Relaxed point defects in Sc3Ti13C8 (P-3m1)

Each is one defect in a periodic cell, named by the atoms that it adds and removes. Nearby atoms may have rearranged, and its site needn't be the most stable one. Unless it was free, the lattice is the bulk crystal's, which may come from another functional.

O in place of one C atom (C55OSc21Ti91, net moment 2.5 μB), relaxed in r2SCAN:
168
Lattice="-7.7591 -2.6878 0 6.2073 -5.3756 0 0 0 39.6791" pbc="T T T"
Sc -1.497 -8.032 0.005
Sc -3.049 -5.344 0.005
Sc 0.055 -5.344 0.005
Sc 3.158 -5.344 0.005
Sc -4.601 -2.656 0.005
Sc -1.497 -2.656 0.005
Sc 1.606 -2.656 0.005
Sc 0.089 -7.117 2.723
Sc -4.567 -4.429 2.723
Sc -1.463 -4.429 2.723
Sc 1.64 -4.429 2.723
Sc 4.744 -4.429 2.723
Sc -3.015 -1.741 2.722
Sc 0.088 -1.741 2.723
Ti -1.427 -7.992 5.384
Ti -2.978 -5.304 5.384
Ti 0.125 -5.304 5.384
Ti 3.229 -5.304 5.384
Ti -4.53 -2.616 5.384
Ti -1.427 -2.616 5.384
Ti 1.677 -2.616 5.384
C 0.127 -7.095 6.498
C -4.528 -4.407 6.498
C -1.425 -4.407 6.497
C 1.679 -4.407 6.497
C 4.783 -4.407 6.498
C -2.976 -1.719 6.497
C 0.127 -1.719 6.497
Ti -1.421 -6.197 7.637
Ti 1.682 -6.197 7.637
Ti -6.078 -3.509 7.638
Ti -2.973 -3.509 7.637
Ti 0.13 -3.509 7.637
Ti 3.234 -3.509 7.637
Ti -1.422 -0.822 7.638
Ti 0.19 -7.058 10.205
Ti -4.474 -4.373 10.204
Ti -1.369 -4.372 10.205
Ti 1.748 -4.376 10.204
Ti 4.848 -4.362 10.203
Ti -2.911 -1.675 10.206
Ti 0.196 -1.689 10.205
C -1.351 -6.164 11.273
C 1.738 -6.166 11.272
C -6.016 -3.464 11.273
C -2.913 -3.473 11.259
C 0.194 -3.475 11.259
C 3.296 -3.473 11.26
C -1.358 -0.784 11.259
Ti -1.39 -7.969 12.525
Ti -2.908 -5.262 12.546
Ti 3.302 -5.263 12.546
Ti 0.197 -5.227 12.527
Ti -4.429 -2.595 12.527
Ti -1.356 -2.575 12.547
Ti 1.747 -2.576 12.547
O 0.202 -7.051 13.817
C -4.464 -4.357 13.835
C -1.347 -4.378 13.835
C 1.743 -4.375 13.834
C 4.864 -4.367 13.835
C -2.919 -1.682 13.833
C 0.202 -1.666 13.836
Ti -1.349 -6.163 14.884
Ti 1.757 -6.154 14.885
Ti -6.01 -3.463 14.884
Ti -2.896 -3.476 14.89
Ti 0.201 -3.46 14.891
Ti 3.303 -3.468 14.885
Ti -1.361 -0.785 14.892
Ti -0.199 -7.282 17.49
Ti -4.859 -4.592 17.488
Ti -1.75 -4.597 17.488
Ti 1.357 -4.599 17.486
Ti 4.459 -4.591 17.49
Ti -3.304 -1.902 17.486
Ti -0.195 -1.906 17.491
C -1.747 -6.384 18.546
C 1.357 -6.384 18.545
C -6.403 -3.696 18.547
C -3.3 -3.695 18.539
C -0.194 -3.697 18.541
C 2.908 -3.696 18.542
C -1.747 -1.008 18.542
Ti -3.298 -5.486 19.835
Ti -0.193 -5.487 19.835
Ti 2.91 -5.487 19.835
Ti -4.848 -2.799 19.835
Ti -1.746 -2.799 19.834
Ti 1.359 -2.801 19.835
Ti -0.194 -0.111 19.836
C -0.19 -7.277 21.123
C -4.845 -4.589 21.122
C -1.742 -4.589 21.121
C 1.362 -4.589 21.122
C 4.465 -4.589 21.123
C -3.294 -1.901 21.122
C -0.19 -1.902 21.122
Ti -1.739 -6.378 22.177
Ti 1.365 -6.379 22.178
Ti -6.394 -3.692 22.177
Ti -3.29 -3.691 22.177
Ti -0.187 -3.692 22.177
Ti 2.916 -3.691 22.178
Ti -1.739 -1.004 22.177
Ti -0.098 -7.224 24.795
Ti -4.754 -4.536 24.795
Ti -1.65 -4.536 24.795
Ti 1.454 -4.536 24.795
Ti 4.557 -4.536 24.795
Ti -3.202 -1.848 24.795
Ti -0.098 -1.848 24.795
C -1.648 -6.327 25.847
C 1.456 -6.327 25.847
C -6.304 -3.639 25.847
C -3.2 -3.639 25.847
C -0.096 -3.639 25.846
C 3.007 -3.639 25.847
C -1.648 -0.951 25.847
Ti -3.197 -5.429 27.133
Ti -0.093 -5.429 27.133
Ti 3.01 -5.429 27.133
Ti -4.749 -2.741 27.133
Ti -1.645 -2.741 27.133
Ti 1.459 -2.741 27.133
Ti -0.093 -0.053 27.133
C -0.09 -7.219 28.424
C -4.745 -4.531 28.424
C -1.642 -4.531 28.424
C 1.462 -4.531 28.424
C 4.565 -4.531 28.424
C -3.194 -1.843 28.424
C -0.09 -1.843 28.424
Ti -1.64 -6.322 29.475
Ti 1.463 -6.322 29.475
Ti -6.296 -3.634 29.475
Ti -3.192 -3.634 29.475
Ti -0.088 -3.634 29.475
Ti 3.015 -3.634 29.475
Ti -1.64 -0.946 29.475
Ti -0.022 -7.18 32.051
Ti -4.677 -4.492 32.051
Ti -1.573 -4.492 32.051
Ti 1.53 -4.492 32.051
Ti 4.634 -4.492 32.051
Ti -3.125 -1.804 32.051
Ti -0.022 -1.804 32.051
C -1.571 -6.282 33.19
C 1.533 -6.282 33.19
C -6.226 -3.594 33.19
C -3.122 -3.594 33.19
C -0.019 -3.594 33.19
C 3.085 -3.594 33.19
C -1.571 -0.907 33.19
Ti -3.12 -5.385 34.304
Ti -0.017 -5.385 34.304
Ti 3.087 -5.385 34.304
Ti -4.672 -2.697 34.304
Ti -1.568 -2.697 34.304
Ti 1.535 -2.697 34.304
Ti -0.017 -0.009 34.304
Sc -1.531 -6.26 36.965
Sc 1.572 -6.26 36.965
Sc -6.187 -3.572 36.965
Sc -3.083 -3.572 36.965
Sc 0.02 -3.572 36.965
Sc 3.124 -3.572 36.965
Sc -1.531 -0.884 36.965
